Relaxed structures from a DFT study of the aqueous cleavage of the Si-O bond of Si(CH3)3-OSiH3 (a cluster model of a low-k organosilicate) by water (helped by ethylenediamine); 3 further explicit waters

They can include metastable forms and fragments. Learned potentials proposed many of the starting structures.

The reactants' complex (5 C, 28 H, 2 N, 5 O and 2 Si atoms, singlet), relaxed in B3LYP-D4 in a continuum of water:
42
pbc="F F F"
C 3.4 1.116 -2.296
Si 2.119 0.287 -1.226
C 0.92 -0.716 -2.232
C 2.924 -0.744 0.102
O 1.216 1.495 -0.476
Si 1.442 2.689 0.638
O -2.936 -0.906 -1.76
N -0.698 -0.657 1.369
C -1.742 -0.377 2.361
C -2.071 1.101 2.567
N -2.718 1.696 1.387
O -1.575 -3.358 -1.432
O -1.598 1.452 -1.113
O -0.139 -3.243 0.879
H 2.926 1.757 -3.057
H 4.012 0.361 -2.818
H 4.078 1.742 -1.692
H 0.147 -1.164 -1.59
H 0.419 -0.098 -2.995
H 1.451 -1.533 -2.748
H 3.54 -1.537 -0.354
H 3.582 -0.132 0.742
H 2.17 -1.226 0.745
H 2.557 3.578 0.227
H 1.756 2.101 1.964
H 0.188 3.469 0.728
H -2.359 -0.141 -1.535
H -2.397 -1.714 -1.614
H 0.168 -0.183 1.63
H -0.962 -0.29 0.455
H -2.656 -0.919 2.064
H -1.422 -0.801 3.326
H -2.7 1.195 3.472
H -1.138 1.655 2.765
H -3.649 1.291 1.264
H -2.867 2.696 1.54
H -2.241 -4.052 -1.315
H -1.041 -3.37 -0.595
H -0.629 1.457 -0.998
H -1.967 1.568 -0.182
H -0.327 -2.265 1.105
H 0.813 -3.278 0.697

The products' complex (5 C, 28 H, 2 N, 5 O and 2 Si atoms, singlet), relaxed in B3LYP-D4 in a continuum of water:
42
pbc="F F F"
C -2.551 -1.466 0.939
Si -1.065 -1.996 -0.059
C -0.31 -3.545 0.664
C -1.513 -2.269 -1.852
O 1.607 -0.263 -1.929
Si 0.933 0.529 -3.165
O 0.029 -0.736 0.048
N 0.628 2.706 2.873
C -0.503 1.77 2.792
C -1.456 2.112 1.655
N -0.85 1.86 0.317
O 3.263 1.023 -0.346
O 1.681 3.192 0.355
O 2.496 -2.745 -2.237
H -3.312 -2.264 0.964
H -2.264 -1.237 1.979
H -3.016 -0.564 0.508
H -0.013 -3.388 1.714
H 0.585 -3.852 0.099
H -1.03 -4.38 0.635
H -2.265 -3.071 -1.948
H -1.933 -1.353 -2.299
H -0.629 -2.563 -2.441
H 1.796 1.643 -3.665
H 0.665 -0.358 -4.339
H -0.379 1.147 -2.796
H 0.011 2.431 0.164
H 0.668 -0.59 -0.733
H 0.305 3.614 3.216
H 1.308 2.371 3.557
H -1.1 1.748 3.721
H -0.106 0.753 2.642
H -1.758 3.169 1.697
H -2.358 1.49 1.726
H -0.562 0.85 0.214
H -1.51 2.077 -0.437
H 4.056 1.245 -0.855
H 2.665 0.525 -0.987
H 1.442 3.036 1.315
H 2.284 2.45 0.112
H 1.91 -3.289 -1.691
H 2.15 -1.812 -2.126

An intermediate (5 C, 28 H, 2 N, 5 O and 2 Si atoms, singlet), relaxed in B3LYP-D4 in a continuum of water:
42
pbc="F F F"
C 0.973 -1.45 0.897
Si -0.336 -0.171 1.401
C -1.444 -0.555 2.882
C -0.627 1.497 0.552
O 1 0.653 2.501
Si 1.578 0.373 3.986
O 2.759 1.623 0.71
N -0.134 -1.025 -2.196
C -0.877 -0.466 -3.359
C -1.227 1.003 -3.168
N -0.038 1.868 -3.202
O -1.994 -3.591 0.57
O -1.514 -1.003 0.134
O 2.149 0.75 -1.906
H 1.768 -0.969 0.306
H 0.577 -2.293 0.312
H 1.456 -1.859 1.798
H -1.015 -1.38 3.479
H -1.525 0.318 3.55
H -2.461 -0.857 2.589
H -0.338 2.348 1.186
H -1.686 1.616 0.272
H -0.042 1.559 -0.379
H 0.724 0.965 5.058
H 1.707 -1.081 4.301
H 2.935 0.976 4.128
H 2.112 1.289 1.393
H 2.718 2.588 0.779
H 0.118 -2.005 -2.364
H -0.721 -0.999 -1.302
H -0.261 -0.608 -4.259
H -1.797 -1.056 -3.474
H -1.728 1.137 -2.197
H -1.962 1.269 -3.948
H 0.295 1.962 -4.165
H -0.285 2.81 -2.894
H -1.148 -3.956 0.867
H -1.806 -2.619 0.418
H 0.752 -0.507 -2.018
H -2.357 -0.534 0.054
H 2.292 1.084 -0.992
H 1.411 1.295 -2.3
